Relaxed crystal structures

LaIrO5 (P-1), relaxed in r2SCAN:
{"group": "P-1", "cell": {"a": 5.615, "b": 5.684, "c": 7.522, "alpha": 69.73, "beta": 70.06, "gamma": 71.66}, "sites": [["La", "2i", 0.4409, 0.5568, 0.2487], ["Ir", "1a", 0, 0, 0], ["Ir", "1b", 0, 0, 0.5], ["O", "2i", 0.0112, 0.8665, 0.2823], ["O", "2i", 0.2059, 0.2188, 0.336], ["O", "2i", 0.2488, 0.1767, 0.9385], ["O", "2i", 0.2614, 0.7058, 0.9625], ["O", "2i", 0.2987, 0.7325, 0.5323]]}

Sr2Ru3O8 (C2/m), relaxed in PBE0:
{"group": "C2/m", "cell": {"a": 11.575, "b": 6.306, "c": 5.231, "beta": 110.77}, "sites": [["Sr", "4i", 0.2802, 0, 0.8287], ["Ru", "2a", 0, 0, 0], ["Ru", "4h", 0, 0.2569, 0.5], ["O", "4i", 0.0927, 0, 0.406], ["O", "4i", 0.401, 0, 0.5339], ["O", "8j", 0.0975, 0.2157, 0.8871]]}

Ba2Ir3O8 (P-1), relaxed in r2SCAN:
{"group": "P-1", "cell": {"a": 5.471, "b": 6.401, "c": 6.694, "alpha": 116.18, "beta": 107.96, "gamma": 90.42}, "sites": [["Ba", "2i", 0.1754, 0.715, 0.4357], ["Ir", "1a", 0, 0, 0], ["Ir", "2i", 0.4984, 0.2529, 0.9993], ["O", "2i", 0.1146, 0.6959, 0.8315], ["O", "2i", 0.126, 0.1188, 0.8096], ["O", "2i", 0.4026, 0.0785, 0.173], ["O", "2i", 0.4721, 0.5813, 0.1906]]}
